Relaxed point defects in Ti5O2 (C2/c)

Each is one defect in a periodic cell, named by the atoms that it adds and removes. Nearby atoms may have rearranged, and its site needn't be the most stable one. Unless it was free, the lattice is the bulk crystal's, which may come from another functional.

One interstitial Be atom (BeO20Ti50), relaxed in r2SCAN with the lattice free:
71
Lattice="-7.9931 2.6027 5.3754 6.5152 7.8025 0.0269 -5.0364 7.7999 -5.4183" pbc="T T T"
Ti 0.084 13.41 -5.147
O -0.771 11.675 -4.343
Ti -5.411 8.293 -4.093
O -3.492 9.077 -3.83
Ti -1.628 9.96 -3.544
Ti -1.63 15.151 -3.538
Ti -4.343 5.583 -2.989
Ti -4.337 10.838 -2.98
Ti -7.386 10.012 -2.557
Ti -0.658 7.379 -2.463
Ti -0.681 12.532 -2.464
Ti -3.381 8.181 -1.92
Be -5.522 9.088 -1.907
Ti 3.126 10.822 -1.869
Ti -3.404 13.429 -1.896
O -8.058 11.736 -1.66
O -1.506 3.912 -1.631
O -1.514 9.111 -1.635
O -1.543 14.292 -1.639
Ti 0.382 4.705 -1.36
Ti 0.374 9.9 -1.365
Ti -6.15 12.517 -1.392
Ti -6.146 7.089 -1.324
O -4.22 6.465 -1.095
O 2.274 9.11 -1.065
O -4.235 11.75 -1.091
O -4.241 16.913 -1.098
Ti -8.878 8.214 -0.864
Ti -8.884 13.438 -0.867
Ti -2.348 5.623 -0.841
Ti 4.155 8.221 -0.808
Ti -2.362 10.813 -0.827
Ti -5.072 4.732 -0.28
Ti 1.416 7.373 -0.258
Ti -5.095 15.183 -0.282
Ti -5.067 10.169 -0.1
Ti -1.425 3.03 0.249
Ti -1.397 8.22 0.242
Ti -7.932 10.823 0.199
Ti -1.412 13.399 0.246
Ti 2.38 4.772 0.814
Ti -4.115 7.389 0.795
Ti -10.654 9.969 0.776
Ti 2.328 9.975 0.809
Ti -4.1 12.625 0.821
O -2.296 1.284 1.04
O -8.761 9.09 1.031
O -2.253 6.496 1.059
O -2.248 11.695 1.078
Ti -0.361 5.712 1.343
Ti -6.86 8.328 1.307
Ti -0.37 10.908 1.349
Ti -6.867 13.47 1.303
O -5.002 3.896 1.6
O 1.534 6.486 1.623
O -4.968 9.092 1.626
O -4.976 14.289 1.604
Ti -3.118 4.801 1.847
Ti -9.603 7.38 1.845
Ti -3.073 9.989 1.886
Ti -5.843 5.652 2.388
Ti 0.696 8.227 2.443
Ti -5.83 10.828 2.46
Ti -2.133 7.385 2.944
Ti -2.132 12.583 2.965
Ti -4.915 3.047 3.498
Ti -4.869 8.234 3.509
O -2.995 9.108 3.771
Ti -1.101 9.884 4.038
O -5.722 6.521 4.286
Ti -6.58 4.79 5.103
